Relaxed point defects in Ba3AgTaO6 (R-3c)

Each is one defect in a periodic cell, named by the atoms that it adds and removes. Nearby atoms may have rearranged, and its site needn't be the most stable one. Unless it was free, the lattice is the bulk crystal's, which may come from another functional.

One O vacancy (Ag6Ba18O35Ta6, charge +2), loosely relaxed in r2SCAN:
65
Lattice="5.1256 -8.8778 0 -5.1256 -8.8778 0 0 0 -12.1744" pbc="T T T"
O -0.946 -13.184 -11.308
O 1.608 -11.92 -11.311
Ba 1.541 -14.687 -11.18
O -0.794 -10.283 -11.249
Ag -0.092 -5.975 -11.169
Ba -3.364 -11.825 -11.15
Ba 1.684 -9.003 -11.133
O -0.631 -16.451 -10.953
O -0.542 -1.407 -10.943
Ta -0.049 -11.822 -10.12
O 0.967 -7.259 -9.275
O -1.67 -6.159 -9.3
O 0.617 -4.412 -9.283
Ag -4.863 -9.06 -9.186
Ba 3.306 -11.949 -9.11
Ba 3.349 -5.817 -9.104
O 0.689 -13.301 -9.002
O -1.676 -11.718 -8.985
O 0.895 -10.458 -8.983
Ba -1.472 -8.887 -9.015
Ta -0.019 -5.902 -8.131
O -3.562 -9.02 -7.387
O -0.728 -16.235 -7.207
O 4.125 -10.215 -7.217
Ag -0.002 -11.84 -7.08
Ba 1.768 -8.712 -7.07
Ba -3.352 -6.064 -7.124
Ba 1.528 -2.963 -7.085
O -0.689 -7.429 -6.957
O 1.613 -5.74 -6.981
O -1.005 -4.584 -6.995
Ta 5.057 -8.859 -6.108
O 0.951 -13.178 -5.2
O -1.649 -11.986 -5.193
O 0.681 -10.341 -5.207
Ba -1.574 -14.763 -5.078
Ba 3.335 -11.701 -5.074
Ba -1.809 -9.043 -5.109
Ag -0.03 -5.947 -5.093
O -4.127 -7.545 -4.97
O 3.5 -8.702 -4.902
O 0.717 -1.463 -4.938
Ta 0.002 -11.84 -4.054
O -0.937 -7.28 -3.195
O 1.652 -6.059 -3.179
O -0.701 -4.421 -3.18
Ba -3.34 -11.968 -3.062
Ba 1.527 -8.861 -3.105
Ag -4.889 -8.829 -3.122
Ba -3.322 -5.776 -3.082
O -0.686 -13.343 -2.886
O 1.647 -11.676 -2.892
O -0.958 -10.481 -2.886
Ta 0.013 -5.92 -2.052
O 3.392 -9.034 -1.152
O 0.796 -16.347 -1.091
Ba -1.746 -8.726 -1.075
Ag -0.013 -11.797 -1.01
O -4.087 -10.185 -0.996
Ba 3.316 -5.988 -1.039
Ba -1.596 -3.047 -1.01
O 0.685 -7.424 -0.878
O -1.647 -5.755 -0.887
O 0.97 -4.582 -0.89
Ta 4.953 -8.902 -0.161

One Ag vacancy (Ag5Ba18O36Ta6, charge -1), loosely relaxed in r2SCAN:
65
Lattice="5.1256 -8.8778 0 -5.1256 -8.8778 0 0 0 -12.1744" pbc="T T T"
Ta -5.125 -8.876 -12.079
O -0.949 -13.185 -11.302
O 1.645 -11.981 -11.296
O -0.695 -10.337 -11.292
Ba 1.553 -14.789 -11.173
Ba -3.335 -11.694 -11.161
Ba 1.784 -9.027 -11.175
Ag 0.008 -5.91 -11.168
O -3.457 -8.692 -11.055
O 4.129 -7.526 -11.054
O -0.673 -1.538 -11.057
Ta 0.001 -11.839 -10.137
O 0.963 -7.263 -9.282
O -1.642 -6.083 -9.281
O 0.682 -4.415 -9.28
Ba -1.751 -14.717 -9.129
Ba -1.625 -8.883 -9.13
Ba -1.749 -3.039 -9.14
O 0.682 -13.349 -8.993
O -1.644 -11.679 -8.989
O 0.963 -10.498 -8.982
Ta 0 -5.921 -8.13
O -0.674 -16.216 -7.211
O 4.129 -10.228 -7.219
O -3.459 -9.061 -7.214
Ag 0.007 -11.828 -7.101
Ba 1.784 -8.733 -7.091
Ba -3.332 -6.059 -7.103
Ba 1.551 -2.96 -7.102
O -0.695 -7.419 -6.973
O 1.644 -5.772 -6.971
O -0.947 -4.57 -6.969
Ta -0.001 -0.002 -6.189
O 0.969 -13.172 -5.222
O -1.641 -12.004 -5.219
O 0.677 -10.326 -5.21
Ba -1.535 -14.829 -5.062
Ba 3.359 -11.663 -5.065
Ba -1.824 -9.019 -5.073
Ag -0.002 -5.919 -5.079
O 3.483 -8.712 -4.935
O -4.162 -7.54 -4.934
O 0.68 -1.51 -4.941
Ta 0 -11.839 -4.064
O -0.965 -7.254 -3.187
O 1.638 -6.085 -3.188
O -0.676 -4.413 -3.184
Ba 1.775 -3.076 -3.057
Ba 1.769 -14.68 -3.045
Ba 1.582 -8.876 -3.048
Ag 0 0.001 -3.047
O -0.676 -13.344 -2.912
O 1.639 -11.673 -2.907
O -0.963 -10.503 -2.903
Ta 0.001 -5.919 -2.031
O 0.682 -16.244 -1.153
O -4.16 -10.215 -1.163
O 3.484 -9.041 -1.159
Ag -0.001 -11.836 -1.014
Ba -1.822 -8.74 -1.023
Ba 3.361 -6.091 -1.038
Ba -1.536 -2.925 -1.024
O 0.677 -7.427 -0.879
O -1.642 -5.747 -0.879
O 0.969 -4.579 -0.878

One Ba vacancy (Ag6Ba17O36Ta6, charge -2), loosely relaxed in r2SCAN:
65
Lattice="5.1256 -8.8778 0 -5.1256 -8.8778 0 0 0 -12.1744" pbc="T T T"
Ta 4.991 -8.892 -12.159
O -0.685 -10.451 -11.362
O -0.93 -13.253 -11.298
O 1.656 -12.074 -11.305
Ag 0.002 -5.742 -11.155
Ba 1.543 -14.816 -11.137
Ba -3.288 -11.643 -11.142
Ba 1.638 -8.978 -11.112
O -3.512 -8.723 -11.141
O 4.063 -7.575 -11.063
O -0.666 -1.565 -11.096
Ta -0.004 -11.821 -10.103
O -1.601 -5.906 -9.299
O 0.734 -4.366 -9.275
O 1.052 -7.191 -9.243
Ba -1.739 -3.064 -9.17
Ba -1.739 -14.689 -9.098
Ag -3.481 -8.876 -9.132
O 0.732 -13.389 -8.987
O -1.601 -11.847 -8.967
O 1.052 -10.562 -9.023
Ta -0.007 -5.934 -8.162
O -0.666 -16.19 -7.17
O 4.064 -10.18 -7.204
Ba 1.638 -8.778 -7.151
Ag -0.005 -12.009 -7.109
O -3.51 -9.031 -7.123
Ba -3.287 -6.108 -7.119
Ba 1.541 -2.933 -7.132
O 1.656 -5.683 -6.959
O -0.928 -4.501 -6.968
O -0.685 -7.305 -6.905
Ta 4.99 -8.864 -6.106
O 0.905 -13.185 -5.218
O -1.693 -11.992 -5.203
O 0.638 -10.334 -5.215
Ba -1.595 -14.785 -5.08
Ba 3.293 -11.705 -5.092
Ba -1.826 -9.003 -5.127
Ag 0.017 -5.824 -5.104
O 3.384 -8.673 -4.941
O -4.204 -7.557 -4.87
O 0.595 -1.518 -4.929
Ta -0.057 -11.814 -4.054
O -1.011 -7.278 -3.163
O 1.593 -6.082 -3.179
O -0.729 -4.427 -3.196
Ba 1.723 -3.091 -3.055
Ba 1.72 -14.664 -3.035
Ag -4.979 -8.878 -3.045
Ba 1.527 -8.875 -3.048
O -0.731 -13.326 -2.896
O 1.593 -11.672 -2.912
O -1.01 -10.476 -2.927
Ta -0.058 -5.939 -2.037
O 0.596 -16.236 -1.159
O -4.202 -10.197 -1.222
O 3.385 -9.083 -1.151
Ag 0.014 -11.935 -0.986
Ba -1.826 -8.751 -0.964
Ba 3.296 -6.049 -1.004
Ba -1.594 -2.974 -1.003
O 0.638 -7.42 -0.875
O -1.694 -5.763 -0.89
O 0.906 -4.571 -0.872

One Ta vacancy (Ag6Ba18O36Ta5, charge -5), loosely relaxed in r2SCAN:
65
Lattice="5.1256 -8.8778 0 -5.1256 -8.8778 0 0 0 -12.1744" pbc="T T T"
O -1.005 -13.118 -11.35
O 1.619 -12.067 -11.344
O -0.612 -10.318 -11.34
Ba 1.482 -14.89 -11.198
Ba -3.391 -11.591 -11.191
Ba 1.904 -9.041 -11.205
Ag -0.001 -5.915 -11.086
O -2.986 -8.482 -10.86
O 3.71 -7.219 -10.865
O -0.725 -2.044 -10.861
Ag 0.002 -17.748 -10.648
Ta 0.002 -11.833 -10.245
O 0.884 -7.286 -9.171
O -1.624 -5.995 -9.171
O 0.752 -4.469 -9.165
Ba -1.795 -14.561 -9.038
O 0.642 -13.353 -9.022
Ba 3.267 -12.039 -9.049
O -1.632 -11.635 -9.021
O 0.994 -10.523 -9.018
Ba -1.46 -8.912 -9.046
Ta 0.001 -5.918 -8.032
O -0.682 -16.223 -7.2
Ag 0.002 -11.837 -7.182
O 4.134 -10.233 -7.197
O -3.458 -9.056 -7.199
Ba 1.856 -8.752 -7.158
Ba -3.391 -6.115 -7.166
Ba 1.528 -2.883 -7.162
O -0.722 -7.401 -6.854
O 1.645 -5.799 -6.853
O -0.923 -4.556 -6.848
Ta 0 0 -6.089
O 0.925 -13.2 -5.33
O -1.645 -11.956 -5.326
O 0.721 -10.354 -5.324
Ba -1.527 -14.868 -5.019
Ba 3.388 -11.644 -5.01
Ba -1.859 -9.004 -5.024
O 3.456 -8.7 -4.979
O -4.138 -7.524 -4.978
Ag -0.003 -5.919 -4.997
O 0.679 -1.535 -4.976
Ta -0.001 -11.839 -4.147
O -0.996 -7.235 -3.161
O 1.631 -6.125 -3.159
O -0.643 -4.405 -3.155
Ba 1.458 -8.847 -3.128
Ba -3.266 -5.718 -3.134
Ba 1.799 -3.199 -3.137
O -0.749 -13.289 -3.014
O 1.624 -11.763 -3.008
O -0.884 -10.471 -3.01
Ta -0.003 -5.927 -1.934
Ag 5.122 -8.878 -1.532
O 0.726 -15.709 -1.315
O -3.716 -10.536 -1.317
O 2.986 -9.277 -1.321
Ag 0.001 -11.842 -1.092
Ba -1.905 -8.724 -0.977
Ba 3.385 -6.16 -0.99
Ba -1.48 -2.863 -0.973
O 0.609 -7.441 -0.836
O -1.622 -5.692 -0.836
O 1.001 -4.64 -0.828

One interstitial O atom (Ag6Ba18O37Ta6, charge -2), loosely relaxed in r2SCAN:
67
Lattice="5.1256 -8.8778 0 -5.1256 -8.8778 0 0 0 -12.1744" pbc="T T T"
O -0.881 -13.188 -11.31
O 1.725 -12.031 -11.314
O -0.806 -1.461 -11.291
Ba 1.601 -14.799 -11.175
O -0.651 -10.369 -11.205
Ba 1.799 -9.045 -11.168
O -3.443 -8.623 -11.201
Ag 0.047 -5.963 -11.198
Ba -3.284 -11.683 -11.144
O 4.166 -7.529 -11.014
Ta 0.138 -11.895 -10.083
O 0.726 -4.668 -9.389
O -1.656 -6.283 -9.277
O 1.02 -7.399 -9.232
Ba -1.456 -2.951 -9.194
Ba -1.849 -9.096 -9.07
Ag 5.022 -8.7 -9.13
Ba 3.33 -5.773 -9.123
O 0.99 -1.725 -9.128
O 0.767 -13.467 -9.036
O 1.14 -10.591 -8.983
O -1.451 -11.844 -8.867
Ta -0.026 -6.071 -8.18
O -0.694 -16.255 -7.249
Ag 0.013 -11.901 -7.064
O 4.053 -10.213 -7.061
Ba 1.761 -8.784 -7.082
Ba -3.335 -6.091 -7.103
O -0.956 -4.633 -7.051
Ba 1.502 -3.012 -7.114
O -3.468 -8.918 -6.968
O -0.705 -7.52 -6.953
O 1.603 -5.843 -6.953
Ta 5.082 -8.889 -6.03
O 0.921 -13.159 -5.234
O 0.652 -10.325 -5.176
Ba -1.564 -14.784 -5.092
O -1.673 -11.937 -5.136
Ba 3.299 -11.75 -5.101
Ag 0.014 -5.921 -5.127
Ba -1.809 -9.012 -5.012
O 3.403 -8.603 -4.893
O 0.595 -1.507 -4.858
O -4.284 -7.461 -4.83
Ta -0.028 -11.827 -4.029
O -0.96 -7.262 -3.189
O 1.643 -6.08 -3.19
O -0.688 -4.43 -3.25
Ba 1.55 -8.855 -3.05
Ag -0.071 -17.622 -3.041
Ba 1.762 -14.645 -3.035
Ba 1.761 -3.06 -3.046
O -0.684 -13.35 -2.903
O 1.643 -11.683 -2.906
O -0.946 -10.506 -2.827
Ta 0.001 -5.892 -2.059
O 3.47 -8.9 -1.255
O 0.622 -16.13 -1.188
O -4.131 -10.151 -1.232
Ba -1.556 -2.941 -1.075
Ag -0.025 -11.853 -0.961
Ba -1.73 -8.731 -0.984
Ba 3.328 -6.043 -1.007
O 0.679 -7.387 -0.862
O -1.639 -5.736 -0.909
O 0.919 -4.527 -0.943
Ta -5.106 -8.851 -0.054

One interstitial Ag atom (Ag7Ba18O36Ta6, charge +1), loosely relaxed in r2SCAN:
67
Lattice="5.1256 -8.8778 0 -5.1256 -8.8778 0 0 0 -12.1744" pbc="T T T"
O -0.897 -13.168 -11.34
O 1.7 -11.998 -11.268
Ba -3.234 -11.756 -11.323
O -0.635 -10.33 -11.336
Ba 1.545 -14.784 -11.186
Ba 1.828 -9.01 -11.159
Ag 0.018 -5.958 -11.166
O -3.419 -8.677 -11.122
O 4.191 -7.533 -11.134
O -0.514 -1.559 -10.952
Ta 0.049 -11.794 -10.158
O 0.95 -7.213 -9.301
O -1.681 -6.061 -9.255
Ba -1.523 -8.88 -9.178
O 0.645 -4.386 -9.208
Ag -0.577 -16.692 -9.137
Ba 3.285 -12.04 -9.08
Ba 3.105 -5.392 -9.125
Ag 0.625 -1.172 -9.118
O 0.647 -13.312 -8.966
O -1.646 -11.641 -9.042
O 0.963 -10.456 -9.002
Ta -0.062 -5.948 -8.104
O -3.532 -9.234 -7.317
O -0.685 -16.278 -7.135
Ag 0.028 -11.867 -7.094
O 4.1 -10.271 -7.142
Ba 1.788 -8.736 -7.075
Ba -3.377 -6.096 -7.096
O -0.718 -7.486 -7.014
O 1.597 -5.826 -6.919
O -0.991 -4.634 -6.91
Ba 1.549 -3.096 -6.922
Ta -0.002 -0.109 -6.016
O 0.98 -13.248 -5.197
O -1.609 -12.061 -5.206
O 0.732 -10.404 -5.213
Ba -1.747 -9.096 -5.119
Ag 0.013 -5.988 -5.066
Ba -1.536 -14.852 -5.045
Ba 3.315 -11.771 -5.039
O -4.07 -7.641 -4.979
O 3.527 -8.748 -4.87
O 0.699 -1.575 -4.888
Ta 0.029 -11.895 -4.043
O -0.908 -7.308 -3.227
O 1.681 -6.116 -3.181
O -0.656 -4.458 -3.157
Ba -3.296 -5.838 -3.064
Ba -3.295 -12.043 -3.04
Ag -5.104 -8.884 -3.042
Ba 1.584 -8.946 -3.026
O -0.662 -13.4 -2.915
O 1.659 -11.747 -2.869
O -0.931 -10.54 -2.922
Ta 0.037 -5.975 -2.045
O 0.69 -16.307 -1.223
O -4.122 -10.277 -1.189
O 3.518 -9.169 -1.104
Ba 3.371 -6.096 -1.058
Ag 0.054 -11.891 -1.023
Ba -1.717 -8.769 -1.045
Ba -1.519 -3.034 -0.98
O 0.728 -7.48 -0.897
O -1.607 -5.846 -0.877
O 0.989 -4.641 -0.868
Ta -5.037 -8.928 -0.072

One interstitial Ba atom (Ag6Ba19O36Ta6, charge +2), loosely relaxed in r2SCAN:
67
Lattice="5.1256 -8.8778 0 -5.1256 -8.8778 0 0 0 -12.1744" pbc="T T T"
O -1.08 -13.186 -11.382
O 1.524 -11.994 -11.371
O -0.804 -10.333 -11.307
Ba -3.452 -11.658 -11.217
Ba 1.683 -9.087 -11.238
Ag -0.156 -5.949 -11.189
Ba 1.474 -14.85 -11.145
O 4.049 -7.604 -11.057
O -0.79 -1.543 -11.095
O -3.61 -8.756 -10.997
Ta -0.13 -11.885 -10.251
Ba 3.009 -5.887 -9.601
O 0.554 -4.387 -9.384
O 0.814 -7.251 -9.314
Ba 3.208 -11.949 -9.208
Ba -1.583 -8.853 -9.155
Ag 5.018 -8.905 -9.181
O -1.735 -6.076 -9.228
O 0.624 -13.341 -9.092
O 0.872 -10.484 -9.097
O -1.724 -11.728 -9.027
Ta -0.075 -5.821 -8.159
O 4.128 -10.052 -7.343
O -3.49 -8.949 -7.2
Ba 1.272 -2.82 -7.223
O -0.686 -16.062 -7.096
Ba -0.925 -13.304 -7.104
Ag 0.544 -10.772 -7.112
Ba 1.966 -8.275 -7.096
O 1.685 -5.593 -7.129
Ba -3.198 -6.159 -7.009
O -0.998 -4.468 -7.028
O -0.642 -7.303 -6.886
Ta 0.003 -17.7 -6.072
O 0.835 -13.208 -5.186
O -1.734 -11.969 -5.128
Ba 3.26 -11.642 -5.066
O 0.621 -10.334 -5.128
Ag -0.076 -5.937 -5.051
Ba -1.815 -9.041 -5.021
O 0.61 -1.516 -5.007
O 3.45 -8.769 -4.91
O -4.194 -7.568 -4.837
Ba 3.549 -6.188 -4.623
Ta -0.097 -11.899 -3.966
O 1.524 -6.14 -3.172
O -0.772 -4.471 -3.221
O -1.06 -7.298 -3.136
Ba 1.659 -3.123 -3.08
Ba 1.762 -14.664 -3.004
Ba 1.426 -8.935 -2.994
Ag -0.049 -0.097 -3.041
O 1.585 -11.712 -2.918
O -0.756 -13.368 -2.83
O -1.009 -10.516 -2.849
Ta -0.101 -5.95 -2
O -4.24 -10.231 -1.203
O 3.4 -9.046 -1.204
O 0.593 -16.258 -1.147
Ag -0.032 -11.757 -1.022
Ba -1.895 -8.751 -1.011
Ba 3.238 -6.092 -1.014
Ba -1.628 -2.994 -1.038
O 0.604 -7.434 -0.859
O 0.881 -4.595 -0.899
O -1.732 -5.767 -0.847
Ta 5.031 -8.911 -0.054

Ag in place of one Ba atom (Ag7Ba17O36Ta6, charge -1), loosely relaxed in r2SCAN:
66
Lattice="5.1256 -8.8778 0 -5.1256 -8.8778 0 0 0 -12.1744" pbc="T T T"
Ta 5.097 -8.862 -12.167
O -0.953 -13.124 -11.306
O 1.602 -11.957 -11.344
Ba 1.544 -14.763 -11.162
Ag 0.035 -5.795 -11.187
Ba -3.297 -11.609 -11.097
O -0.742 -10.263 -11.15
Ba 1.723 -8.982 -11.129
O -3.489 -8.697 -11.036
O 4.164 -7.513 -11.026
O -0.676 -1.495 -11.024
Ta -0.002 -11.758 -10.073
O -1.605 -5.959 -9.365
O 1.111 -7.201 -9.29
O 0.732 -4.407 -9.259
Ba -1.761 -3.133 -9.165
Ba -1.759 -14.621 -9.107
Ag -4.945 -8.88 -9.132
Ag -1.899 -8.882 -9.112
O 0.725 -13.348 -9.001
O 1.105 -10.552 -8.983
O -1.605 -11.776 -8.908
Ta -0.003 -6.003 -8.201
O -0.677 -16.263 -7.244
O 4.165 -10.246 -7.242
O -3.493 -9.064 -7.226
O -0.755 -7.513 -7.154
Ba -3.301 -6.147 -7.169
Ag 0.034 -11.947 -7.081
Ba 1.725 -8.777 -7.138
Ba 1.546 -2.987 -7.106
O -0.952 -4.642 -6.956
O 1.595 -5.807 -6.92
Ta 5.092 -8.897 -6.096
O 0.946 -13.2 -5.22
O -1.659 -11.987 -5.171
O 0.669 -10.346 -5.207
Ba -1.775 -9.052 -5.164
Ba -1.552 -14.803 -5.084
Ba 3.323 -11.728 -5.104
Ag -0.014 -5.907 -5.118
O 3.46 -8.72 -4.949
O -4.165 -7.567 -4.929
O 0.663 -1.521 -4.927
Ta 0.003 -11.85 -4.039
O -0.926 -7.247 -3.249
O 1.665 -6.066 -3.169
O -0.668 -4.392 -3.188
Ba -3.349 -5.807 -3.066
Ba -3.335 -11.95 -3.025
Ag -5.091 -8.878 -3.043
Ba 1.544 -8.877 -3.05
O -0.669 -13.361 -2.904
O 1.664 -11.691 -2.923
O -0.924 -10.503 -2.853
Ta 0.005 -5.909 -2.056
O 0.666 -16.235 -1.161
O -4.163 -10.191 -1.164
O 3.463 -9.036 -1.142
Ag -0.008 -11.842 -0.975
Ba 3.331 -6.021 -0.995
Ba -1.555 -2.954 -0.998
Ba -1.776 -8.704 -0.933
O 0.67 -7.411 -0.887
O -1.659 -5.77 -0.929
O 0.943 -4.557 -0.875

Ag in place of one Ta atom (Ag7Ba18O36Ta5, charge -4), loosely relaxed in r2SCAN:
66
Lattice="5.1256 -8.8778 0 -5.1256 -8.8778 0 0 0 -12.1744" pbc="T T T"
O -1.004 -13.136 -11.359
O 1.627 -12.054 -11.355
O -0.624 -10.314 -11.349
Ba 1.45 -14.939 -11.196
Ba -3.415 -11.538 -11.185
Ba 1.965 -9.033 -11.202
Ag 0 -5.912 -11.091
O -3.147 -8.597 -10.771
O 3.893 -7.299 -10.777
O -0.748 -1.864 -10.774
Ta -0.001 -11.837 -10.264
Ag -0.002 -0.007 -9.382
O 0.911 -7.278 -9.186
O -1.63 -6.032 -9.185
O 0.727 -4.453 -9.18
Ba -1.817 -14.548 -9.066
Ba 3.259 -12.074 -9.075
Ba -1.434 -8.915 -9.06
O 0.647 -13.357 -9.038
O -1.635 -11.645 -9.034
O 0.994 -10.523 -9.035
Ta 0.001 -5.923 -8.042
O -0.692 -16.242 -7.213
Ag 0.001 -11.842 -7.189
O 4.156 -10.231 -7.218
O -3.474 -9.037 -7.216
Ba 1.827 -8.753 -7.153
Ba -3.378 -6.094 -7.161
Ba 1.544 -2.902 -7.157
O -0.706 -7.407 -6.863
O 1.64 -5.782 -6.861
O -0.935 -4.57 -6.859
Ta -0.002 -0.002 -6.088
O 0.937 -13.189 -5.318
O -1.638 -11.974 -5.316
O 0.707 -10.35 -5.308
Ba -1.543 -14.848 -5.016
Ba 3.379 -11.666 -5.014
Ba -1.833 -9.007 -5.031
O 3.47 -8.719 -4.959
O -4.16 -7.528 -4.959
Ag 0 -5.917 -4.986
O 0.687 -1.516 -4.96
Ta -0.002 -11.839 -4.134
Ba 1.438 -8.845 -3.104
O -0.994 -7.24 -3.142
O 1.634 -6.118 -3.141
Ba -3.256 -5.689 -3.109
O -0.648 -4.404 -3.135
Ba 1.822 -3.218 -3.119
O -0.722 -13.308 -2.992
O 1.63 -11.73 -2.99
O -0.909 -10.48 -2.99
Ag 0.002 -17.75 -2.791
Ta 0 -5.926 -1.912
O 0.747 -15.893 -1.401
O -3.891 -10.459 -1.402
O 3.147 -9.162 -1.403
Ag -0.002 -11.843 -1.084
Ba -1.965 -8.725 -0.973
Ba 3.405 -6.223 -0.987
Ba -1.455 -2.817 -0.971
O 0.62 -7.447 -0.823
O -1.631 -5.706 -0.823
O 0.999 -4.622 -0.819
Ag -0.002 -0.003 0

Ba in place of one Ag atom (Ag5Ba19O36Ta6, charge +1), loosely relaxed in r2SCAN:
66
Lattice="5.1256 -8.8778 0 -5.1256 -8.8778 0 0 0 -12.1744" pbc="T T T"
O -0.971 -13.169 -11.304
O 1.639 -12.016 -11.304
O -0.667 -10.334 -11.304
Ba 1.559 -14.788 -11.213
Ba -3.333 -11.703 -11.21
Ba 1.776 -9.027 -11.213
Ag 0.015 -5.916 -11.156
O -3.473 -8.739 -11.105
O 4.181 -7.518 -11.108
O -0.703 -1.499 -11.106
Ta 0.003 -11.84 -10.155
O 0.972 -7.265 -9.268
O -1.653 -6.089 -9.258
O 0.681 -4.403 -9.258
Ba -1.436 -8.881 -9.128
Ba 3.278 -5.684 -9.121
Ba -1.842 -3.199 -9.139
Ba 0.001 -0.001 -9.131
O 0.681 -13.358 -9.002
O -1.651 -11.671 -9.001
O 0.973 -10.494 -8.997
Ta 0 -5.923 -8.105
O -0.703 -16.259 -7.153
O 4.179 -10.24 -7.155
O -3.476 -9.022 -7.156
Ag 0.001 -11.834 -7.106
Ba 1.775 -8.731 -7.05
O -0.666 -7.43 -6.959
Ba -3.332 -6.057 -7.05
O 1.636 -5.746 -6.954
O -0.971 -4.592 -6.956
Ba 1.555 -2.973 -7.049
Ta 0.001 -0.006 -5.934
O 0.96 -13.178 -5.223
O -1.64 -11.994 -5.22
O 0.686 -10.333 -5.215
Ba -1.565 -14.774 -5.057
Ba 3.325 -11.725 -5.054
Ba -1.761 -9.018 -5.065
Ag 0.002 -5.921 -5.06
O 3.467 -8.72 -4.876
O -4.159 -7.525 -4.87
O 0.69 -1.523 -4.873
Ta 0.001 -11.839 -4.059
O -0.954 -7.26 -3.183
O 1.639 -6.075 -3.183
O -0.684 -4.421 -3.175
Ba 1.804 -14.628 -3.043
Ag -5.109 -8.867 -3.045
Ba 1.524 -8.876 -3.044
Ba 1.807 -3.133 -3.047
O -0.682 -13.338 -2.91
O 1.639 -11.682 -2.905
O -0.953 -10.498 -2.906
Ta 0.002 -5.923 -2.028
O 0.693 -16.236 -1.212
O -4.155 -10.234 -1.217
O 3.47 -9.039 -1.214
Ag -0.001 -11.837 -1.026
Ba -1.759 -8.739 -1.025
Ba 3.324 -6.034 -1.039
Ba -1.564 -2.985 -1.021
O 0.687 -7.426 -0.871
O -1.639 -5.763 -0.869
O 0.958 -4.579 -0.866
Ta 0.001 -0.001 -0.154

Ta in place of one Ag atom (Ag5Ba18O36Ta7, charge +4), relaxed in r2SCAN:
66
Lattice="5.1256 -8.8778 0 -5.1256 -8.8778 0 0 0 -12.1744" pbc="T T T"
Ta 0.001 0.001 -12.158
O -0.949 -13.197 -11.324
O 1.653 -11.978 -11.322
O -0.703 -10.334 -11.323
Ag 0.002 -5.921 -11.171
Ba 1.604 -14.722 -11.132
Ba -3.3 -11.784 -11.134
Ba 1.696 -9.009 -11.133
O -3.663 -8.778 -10.54
O 4.305 -7.66 -10.539
O -0.646 -1.318 -10.543
Ta 0 -11.837 -10.163
O 0.952 -7.252 -9.273
O -1.632 -6.077 -9.267
O 0.68 -4.424 -9.268
Ba -1.857 -14.533 -9.139
Ba -1.407 -8.88 -9.139
Ta 5.123 -8.878 -9.141
Ba -1.856 -3.224 -9.14
O 0.679 -13.331 -9.01
O -1.634 -11.679 -9.012
O 0.951 -10.505 -9.006
Ta 0.001 -5.919 -8.116
O -0.647 -16.438 -7.737
O 4.308 -10.097 -7.74
O -3.663 -8.978 -7.737
Ag 0.003 -11.835 -7.108
Ba 1.697 -8.748 -7.147
Ba -3.3 -5.974 -7.146
Ba 1.605 -3.036 -7.146
O -0.703 -7.424 -6.957
O 1.655 -5.779 -6.957
O -0.948 -4.561 -6.953
Ta 0.001 -0.001 -6.125
O 0.959 -13.182 -5.202
O -1.642 -11.991 -5.204
O 0.688 -10.332 -5.198
Ba -1.582 -14.73 -5.093
Ba 3.296 -11.76 -5.095
Ba -1.712 -9.025 -5.098
O 3.506 -8.752 -5.144
O -4.208 -7.541 -5.138
Ag -0.003 -5.923 -5.085
O 0.7 -1.47 -5.145
Ta 0.001 -11.838 -4.047
O -0.957 -7.283 -3.202
O 1.664 -6.063 -3.198
O -0.707 -4.403 -3.194
Ag -5.121 -8.877 -3.059
Ba 1.511 -8.878 -3.053
Ba 1.81 -3.136 -3.055
Ba -3.317 -5.745 -3.049
O -0.707 -13.353 -2.91
O 1.663 -11.692 -2.905
O -0.957 -10.473 -2.903
Ta 0.001 -5.918 -2.058
O 0.701 -16.285 -0.958
Ag -0.002 -11.837 -1.02
O -4.206 -10.216 -0.965
O 3.506 -9.004 -0.963
Ba -1.711 -8.732 -1.008
Ba 3.296 -5.997 -1.009
Ba -1.581 -3.027 -1.008
O 0.688 -7.423 -0.905
O -1.643 -5.765 -0.901
O 0.957 -4.574 -0.901

Ta in place of one Ba atom (Ag6Ba17O36Ta7, charge +3), loosely relaxed in r2SCAN:
66
Lattice="5.1256 -8.8778 0 -5.1256 -8.8778 0 0 0 -12.1744" pbc="T T T"
O 1.298 -11.726 -11.395
Ag -0.056 -5.753 -11.267
Ba 1.516 -14.704 -11.153
Ba 1.763 -8.901 -11.155
O -1.182 -12.828 -11.066
Ba -3.499 -11.649 -11.115
O -0.749 -1.404 -11.065
O -0.825 -16.284 -11.024
O -0.763 -9.638 -10.623
O -3.334 -8.772 -10.596
Ta -0.104 -11.546 -9.979
O 1.203 -7.208 -9.351
O -1.803 -6.802 -9.426
O 0.505 -4.634 -9.354
Ba 3.324 -11.976 -9.168
Ta -2.017 -8.891 -9.145
Ag 4.843 -8.885 -9.143
Ba 3.32 -5.809 -9.129
O 0.494 -13.147 -8.927
O -1.801 -10.979 -8.857
O 1.207 -10.574 -8.935
Ta -0.109 -6.233 -8.309
O -3.333 -9.015 -7.697
O -0.768 -8.15 -7.665
O -0.83 -1.503 -7.261
O -0.751 -16.379 -7.219
Ba -3.504 -6.136 -7.174
O -1.19 -4.951 -7.228
Ba 1.761 -8.881 -7.13
Ba 1.517 -3.078 -7.13
Ag -0.06 -12.034 -7.015
O 1.289 -6.06 -6.887
Ta 5.038 -8.98 -6.044
O 0.99 -13.291 -5.175
O -1.602 -12.08 -5.223
Ba 3.348 -11.912 -5.155
O 0.691 -10.416 -5.2
Ba -1.721 -9.161 -5.244
Ag 0.039 -6.244 -5.097
O 0.873 -1.553 -5.097
Ba -1.556 -14.826 -5.019
O -4.098 -7.671 -5.032
O 3.547 -8.902 -4.903
Ta 0.088 -11.922 -4.025
O -0.865 -7.221 -3.309
O -0.618 -4.39 -3.228
Ag -4.787 -8.886 -3.054
Ba 1.524 -8.893 -3.055
O 1.753 -6.058 -3.132
Ba -3.254 -5.862 -3.073
Ba -3.257 -11.924 -3.042
O 1.751 -11.727 -2.978
O -0.615 -13.401 -2.882
O -0.866 -10.567 -2.802
Ta 0.09 -5.863 -2.082
O 3.552 -8.885 -1.21
O -4.089 -10.113 -1.079
Ba -1.557 -2.955 -1.085
O 0.874 -16.231 -1.016
Ag 0.021 -11.567 -1.008
Ba 3.348 -5.877 -0.955
Ba -1.717 -8.627 -0.863
O 0.693 -7.371 -0.911
O -1.601 -5.706 -0.889
O 0.986 -4.492 -0.937
Ta 5.044 -8.809 -0.067
